Relaxed surfaces of Ag2SrS2 (I41/amd)

Miller indices refer to the conventional cell with roughly a = 6.2 Å, c = 12.9 Å. A slab's termination, or an adsorbate's site, needn't be the most stable one. Unless it was free, the lattice is the bulk crystal's, which may come from another functional.

A (110) slab (12 Ag, 12 S and 6 Sr atoms), relaxed in r2SCAN+rVV10:
30
Lattice="7.6955 0 0 -2.9721 7.0984 0 0 0 28.1896" pbc="T T F"
Ag 3.233 1.769 7.921
S 4.142 3.819 8.644
S -0.65 6.815 8.632
Sr 1.748 5.322 8.974
Ag 0.234 0.002 9.698
Ag -1.46 3.545 9.703
S 5.814 0.163 10.829
S 0.656 3.384 10.83
Sr 3.235 1.774 10.963
Ag -0.379 5.308 11.848
Ag 3.881 5.335 11.842
Sr -0.614 1.772 13.009
S 1.85 0.138 13.053
S 4.619 3.408 13.054
Ag 3.977 0.001 14.096
Ag 2.491 3.55 14.093
S 0.364 3.687 15.137
S 3.133 6.957 15.136
Sr -2.1 5.322 15.18
Ag 1.107 1.759 16.342
Ag 5.367 1.786 16.347
Sr 1.749 5.324 17.227
S 4.328 3.712 17.361
S -0.83 6.933 17.359
Ag -1.252 3.551 18.491
Ag -2.946 7.094 18.487
Sr 3.234 1.773 19.215
S 5.628 0.27 19.546
S 0.836 3.266 19.558
Ag 1.747 5.318 20.269

A (001) slab (12 Ag, 12 S and 6 Sr atoms), relaxed in r2SCAN+rVV10 with the first 12 atoms held:
30
Lattice="6.0291 0 0 0 6.0291 0 0 0 34.6202" pbc="T T F"
Ag 1.507 1.507 14.107
Ag 4.522 1.507 14.107
S 3.015 4.522 15.459
Sr 0 4.522 15.708
S 0 1.507 15.958
Ag 3.015 0 17.31
Ag 3.015 3.015 17.31
S 0 4.522 18.663
Sr 0 1.507 18.912
S 3.015 1.507 19.161
Ag 1.507 4.522 20.513
Ag 4.522 4.522 20.513
S 5.958 1.48 9.115
Sr 2.888 1.614 9.296
Ag 4.998 5.222 9.33
S 2.698 4.535 9.5
Ag 0.031 3.144 10.842
Ag 0.238 0.47 11.486
S 3.01 1.494 12.241
Sr 3.051 4.514 12.434
S 0.027 4.473 12.813
S 0.027 1.556 21.807
Sr 3.051 1.515 22.186
S 3.01 4.535 22.379
Ag 0.238 5.559 23.134
Ag 0.031 2.885 23.779
S 2.698 1.494 25.12
Ag 4.998 0.807 25.29
Sr 2.888 4.415 25.324
S 5.958 4.549 25.506
